Relaxed point defects in MgSb2S4 (Pnma)

Each is one defect in a periodic cell, named by the atoms that it adds and removes. Nearby atoms may have rearranged, and its site needn't be the most stable one. Unless it was free, the lattice is the bulk crystal's, which may come from another functional.

Sn in place of one Sb atom (Mg12S48Sb23Sn, charge +1), loosely relaxed in r2SCAN+rVV10:
84
Lattice="0 -11.4633 0 -11.4946 0 0 0 0 -14.4543" pbc="T T T"
S -3.167 -10.508 -14.281
S -3.169 -6.684 -14.322
S -3.159 -2.865 -14.323
Sb -9.787 -10.497 -13.635
Sb -9.802 -6.663 -13.625
Sb -9.799 -2.846 -13.623
S -0.485 -4.77 -13.056
S -0.482 -8.592 -13.028
S -0.485 -0.941 -13.023
Sb -5.193 -8.596 -12.771
Sb -5.203 -4.753 -12.766
Sb -5.164 -0.972 -12.745
Mg -2.018 -10.487 -11.97
Mg -2.051 -6.661 -12.042
Mg -2.015 -2.854 -12.034
S -6.553 -10.539 -11.874
S -6.563 -6.661 -11.874
S -6.578 -2.858 -11.823
S -3.482 -8.581 -11.062
S -3.473 -4.753 -11.069
S -3.452 -0.95 -11.02
S -9.028 -8.66 -10.887
S -9.303 -4.781 -10.566
S -9.268 -0.96 -10.549
Mg -7.841 -6.702 -9.672
S -0.919 -6.64 -9.738
S -0.882 -2.822 -9.741
Mg -7.755 -10.559 -9.647
S -0.81 -10.39 -9.563
Mg -7.834 -2.888 -9.604
Sn -10.811 -8.44 -9.388
Sb -10.978 -4.742 -8.828
Sb -10.934 -0.968 -8.815
S -6.314 -8.588 -8.615
S -6.35 -4.848 -8.61
S -6.27 -0.973 -8.564
Sb -4.076 -2.886 -8.129
Sb -4.183 -10.479 -8.044
Sb -4.091 -6.697 -8.033
S -9.472 -7.198 -7.666
S -8.965 -10.56 -7.349
S -8.912 -2.863 -7.28
S -2.624 -8.601 -7.088
S -2.575 -4.764 -7.143
S -2.723 -0.983 -7.087
Sb -7.543 -8.654 -6.458
Sb -7.494 -0.936 -6.372
Sb -7.211 -4.644 -6.309
S -5.32 -2.991 -5.872
S -5.354 -10.436 -5.832
S -5.257 -6.651 -5.828
Sb -0.501 -2.865 -5.553
Sb -0.517 -10.49 -5.524
Sb -0.543 -6.692 -5.54
Mg -3.707 -8.568 -4.793
Mg -3.644 -4.816 -4.809
S -10.625 -4.789 -4.67
Mg -3.668 -0.893 -4.745
S -10.638 -8.598 -4.621
S -10.629 -0.945 -4.629
S -2.265 -2.857 -3.896
S -2.259 -10.481 -3.848
S -2.241 -6.694 -3.822
S -7.986 -2.881 -3.375
S -7.992 -10.492 -3.348
S -7.987 -6.683 -3.328
S -4.87 -4.764 -2.572
S -4.885 -0.947 -2.559
S -4.876 -8.589 -2.543
Mg -9.431 -8.588 -2.37
Mg -9.433 -4.78 -2.389
Mg -9.425 -0.953 -2.383
Sb -6.266 -10.496 -1.651
Sb -6.262 -2.867 -1.668
Sb -6.253 -6.666 -1.647
S -10.98 -10.501 -1.367
S -10.986 -6.686 -1.363
S -10.978 -2.854 -1.365
Sb -1.66 -8.604 -0.784
Sb -1.654 -4.77 -0.806
Sb -1.656 -0.946 -0.77
S -8.289 -8.582 -0.094
S -8.296 -4.752 -0.097
S -8.279 -0.955 -0.108

Sn in place of one Sb atom (Mg12S48Sb23Sn, atomic moments summing to 0.7 μB), relaxed in r2SCAN+rVV10:
84
Lattice="0 -11.4633 0 -11.4946 0 0 0 0 -14.4543" pbc="T T T"
S -3.155 -10.516 -14.386
S -3.169 -6.698 -14.335
S -3.161 -2.858 -14.342
Sn -9.908 -10.499 -13.661
Sb -9.797 -6.682 -13.628
Sb -9.803 -2.853 -13.626
S -0.488 -8.629 -13.078
S -0.506 -4.777 -13.072
S -0.483 -0.923 -13.081
Sb -5.233 -8.612 -12.782
Sb -5.219 -4.788 -12.787
Sb -5.235 -0.964 -12.777
Mg -2.072 -10.511 -12.067
Mg -2.049 -6.686 -12.055
Mg -2.047 -2.872 -12.055
S -6.597 -10.518 -11.854
S -6.604 -6.699 -11.872
S -6.603 -2.874 -11.866
S -3.49 -8.601 -11.107
S -3.495 -4.782 -11.099
S -3.488 -0.965 -11.106
S -9.259 -8.62 -10.591
S -9.254 -4.784 -10.576
S -9.259 -0.953 -10.584
S -0.88 -10.523 -9.806
S -0.866 -6.707 -9.8
S -0.865 -2.878 -9.8
Mg -7.814 -10.514 -9.616
Mg -7.814 -6.695 -9.626
Mg -7.817 -2.866 -9.623
Sb -10.984 -8.623 -8.896
Sb -10.981 -4.797 -8.89
Sb -10.986 -0.967 -8.893
S -6.263 -8.601 -8.606
S -6.262 -4.781 -8.607
S -6.262 -0.959 -8.604
Sb -4.086 -10.497 -8.065
Sb -4.083 -6.676 -8.061
Sb -4.086 -2.854 -8.062
S -8.924 -10.519 -7.319
S -8.928 -6.698 -7.332
S -8.93 -2.876 -7.328
S -2.575 -8.591 -7.133
S -2.578 -4.768 -7.133
S -2.578 -0.945 -7.134
Sb -7.416 -8.61 -6.394
Sb -7.418 -4.789 -6.396
Sb -7.416 -0.97 -6.392
S -5.247 -10.506 -5.853
S -5.243 -6.681 -5.849
S -5.242 -2.867 -5.849
Sb -0.511 -10.494 -5.551
Sb -0.512 -6.67 -5.563
Sb -0.511 -2.851 -5.562
Mg -3.688 -8.592 -4.839
Mg -3.684 -4.772 -4.832
Mg -3.688 -0.957 -4.84
S -10.627 -8.58 -4.652
S -10.624 -4.763 -4.65
S -10.624 -0.948 -4.649
S -2.257 -10.504 -3.881
S -2.243 -6.683 -3.881
S -2.242 -2.858 -3.879
S -7.995 -10.5 -3.335
S -7.996 -6.684 -3.348
S -7.99 -2.856 -3.338
S -4.88 -8.587 -2.578
S -4.877 -4.768 -2.564
S -4.879 -0.949 -2.579
Mg -9.441 -8.595 -2.381
Mg -9.436 -4.772 -2.388
Mg -9.439 -0.947 -2.379
Sb -6.253 -10.5 -1.662
Sb -6.269 -6.684 -1.665
Sb -6.258 -2.853 -1.658
S -11.042 -10.499 -1.459
S -10.969 -6.687 -1.373
S -10.971 -2.861 -1.373
Sb -1.635 -8.622 -0.859
Sb -1.632 -0.944 -0.863
Sb -1.693 -4.783 -0.813
S -8.31 -8.59 -0.069
S -8.296 -4.766 -0.089
S -8.318 -0.943 -0.067

Sn in place of one Sb atom (Mg24S96Sb47Sn, charge -1), relaxed in r2SCAN+rVV10:
168
Lattice="-11.4946 -11.4633 0 11.4946 -11.4633 0 0 -11.4633 14.4543" pbc="T T T"
S -3.174 -18.151 0.105
S -3.183 -14.33 0.074
S 8.313 -14.332 0.074
S -3.185 -10.508 0.082
S 8.322 -10.511 0.105
S -3.186 -6.691 0.083
Sb 1.662 -14.333 0.835
Sb 1.661 -10.508 0.828
Sb 1.661 -6.676 0.828
Sb 1.661 -2.85 0.836
Sb 1.662 -21.952 0.87
Sb 1.66 -18.156 0.868
S -0.507 -20.058 1.389
S -0.516 -16.225 1.37
S -0.521 -12.414 1.365
S 10.979 -12.432 1.371
S -0.52 -8.597 1.366
S -0.521 -4.78 1.366
Sb 6.226 -12.438 1.65
Sb -5.268 -16.235 1.651
Sb 6.241 -16.247 1.655
Sb -5.254 -12.424 1.654
Sb -5.258 -8.605 1.658
Sb 6.253 -8.605 1.669
Mg -2.071 -21.997 2.415
Mg -2.07 -18.128 2.414
Mg -2.086 -14.323 2.376
Mg 9.407 -14.337 2.375
Mg -2.078 -10.508 2.382
Mg -2.078 -6.689 2.382
S -6.631 -18.153 2.568
S 4.87 -18.151 2.568
S -6.644 -14.323 2.567
S 4.851 -14.345 2.567
S -6.625 -10.517 2.569
S 4.864 -10.515 2.568
S -3.509 -20.063 3.346
S -3.539 -16.222 3.328
S 7.976 -16.247 3.333
S -3.518 -12.414 3.332
S 7.954 -12.44 3.328
S -3.517 -8.599 3.333
S 2.249 -20.061 3.862
S -9.262 -16.239 3.874
S 2.221 -16.232 3.87
S -9.272 -12.427 3.869
S 2.234 -12.418 3.872
S 2.237 -8.597 3.878
S -0.925 -22.027 4.636
S -0.924 -18.098 4.635
S 10.59 -14.351 4.626
S -0.902 -14.306 4.627
S -0.882 -10.505 4.641
S -0.881 -6.689 4.641
Mg 3.623 -21.935 4.807
Mg 3.622 -18.185 4.806
Mg -7.816 -18.145 4.833
Mg -7.832 -14.317 4.833
Mg 3.662 -14.341 4.832
Mg 3.678 -10.512 4.832
Sb 0.439 -23.867 5.516
Sb 0.437 -16.257 5.518
Sb -11.005 -16.233 5.546
Sb 0.492 -12.422 5.546
Sb 0.499 -8.597 5.553
Sn 0.501 -20.063 5.671
S -6.258 -20.06 5.832
S -6.263 -16.229 5.84
S 5.225 -16.25 5.846
S -6.27 -12.407 5.846
S 5.231 -12.428 5.839
S 5.239 -20.06 5.862
Sb -4.063 -21.97 6.381
Sb -4.064 -18.141 6.383
Sb 7.392 -18.145 6.397
Sb -4.09 -14.319 6.394
Sb 7.402 -14.327 6.395
Sb -4.102 -10.501 6.396
S 2.568 -25.795 7.132
S 2.572 -21.979 7.141
S -8.93 -18.153 7.122
S 2.572 -18.148 7.14
S 2.568 -14.332 7.132
S 2.566 -10.508 7.123
S -2.567 -23.884 7.325
S -2.575 -20.058 7.312
S -2.567 -16.231 7.326
S 8.924 -16.236 7.322
S -2.57 -12.414 7.322
S -2.575 -8.594 7.321
Sb -7.403 -20.064 8.046
Sb -7.417 -16.234 8.049
Sb 4.072 -23.877 8.059
Sb 4.066 -20.066 8.066
Sb 4.072 -16.255 8.06
Sb 4.078 -12.433 8.05
S -5.232 -21.967 8.59
S 6.26 -21.978 8.615
S -5.232 -18.153 8.591
S 6.26 -18.143 8.616
S -5.232 -14.338 8.608
S 6.262 -14.318 8.609
Sb -0.505 -25.789 8.889
Sb -0.494 -21.962 8.868
Sb -0.493 -18.156 8.87
Sb 10.984 -18.147 8.892
Sb -0.504 -14.328 8.89
Sb -0.509 -10.506 8.891
Mg -3.679 -23.874 9.611
Mg -3.68 -20.059 9.603
Mg 7.811 -20.06 9.614
Mg -3.679 -16.245 9.611
Mg 7.813 -16.235 9.613
Mg -3.68 -12.422 9.614
S 0.869 -27.703 9.806
S 0.872 -23.88 9.801
S -10.628 -20.058 9.806
S 0.878 -20.06 9.807
S 0.873 -16.238 9.802
S 0.869 -12.415 9.807
S -2.241 -25.788 10.569
S -2.233 -21.966 10.552
S 9.252 -21.97 10.571
S -2.233 -18.153 10.553
S 9.251 -18.149 10.572
S -2.24 -14.332 10.57
S 3.5 -25.794 11.111
S -8.001 -21.963 11.111
S 3.504 -21.969 11.108
S -8 -18.15 11.11
S 3.504 -18.145 11.109
S 3.5 -14.319 11.112
S -4.881 -23.87 11.869
S 6.615 -23.877 11.873
S -4.879 -20.055 11.865
S 6.618 -20.053 11.876
S -4.883 -16.238 11.869
S 6.615 -16.231 11.873
Mg 2.059 -27.706 12.069
Mg 2.064 -23.882 12.059
Mg -9.441 -20.058 12.073
Mg 2.069 -20.058 12.064
Mg 2.065 -16.234 12.061
Mg 2.059 -12.41 12.07
Sb -6.256 -25.779 12.786
Sb 5.236 -25.787 12.787
Sb -6.26 -21.96 12.78
Sb 5.242 -21.963 12.786
Sb -6.26 -18.145 12.78
Sb 5.241 -18.139 12.788
S 0.51 -29.615 13.096
S 0.509 -25.791 13.074
S -10.984 -21.966 13.097
S 0.511 -21.969 13.069
S 0.511 -18.15 13.07
S 0.509 -14.328 13.074
Sb -1.656 -31.527 13.629
Sb -1.666 -27.711 13.612
Sb -1.67 -23.886 13.608
Sb 9.831 -23.88 13.613
Sb -1.67 -20.064 13.608
Sb -1.67 -16.244 13.609
S 3.172 -27.702 14.361
S -8.323 -23.874 14.362
S 3.176 -23.878 14.353
S -8.327 -20.056 14.371
S 3.176 -20.057 14.358
S 3.176 -16.235 14.354
